Relaxed structures: CdZn3W4O16

In CdZn3W4O16, every O atom was replaced by S or Se. Each began in the structure of CdZn3W4O16, and the atoms and the lattice relaxed within its symmetry.

CdZn3W4O16 (P2), relaxed in PBEsol:
{"group": "P2", "cell": {"a": 6.8, "b": 5.775, "c": 6.913, "beta": 92.48}, "sites": [["Cd", "1a", 0, 0.0097, 0], ["O", "2e", 0.0457, 0.6983, 0.2066], ["O", "2e", 0.0498, 0.2385, 0.245], ["O", "2e", 0.2047, 0.9608, 0.55], ["O", "2e", 0.2055, 0.4396, 0.5185], ["O", "2e", 0.2985, 0.4348, 0.9896], ["O", "2e", 0.3099, 0.9492, 0.9369], ["O", "2e", 0.4466, 0.2238, 0.2647], ["O", "2e", 0.4564, 0.7058, 0.3047], ["W", "1b", 0, 0.1512, 0.5], ["W", "1c", 0.5, 0.1537, 0], ["W", "2e", 0.2538, 0.512, 0.2564], ["Zn", "1d", 0.5, 0.0117, 0.5], ["Zn", "2e", 0.2516, 0.6458, 0.7523]]}
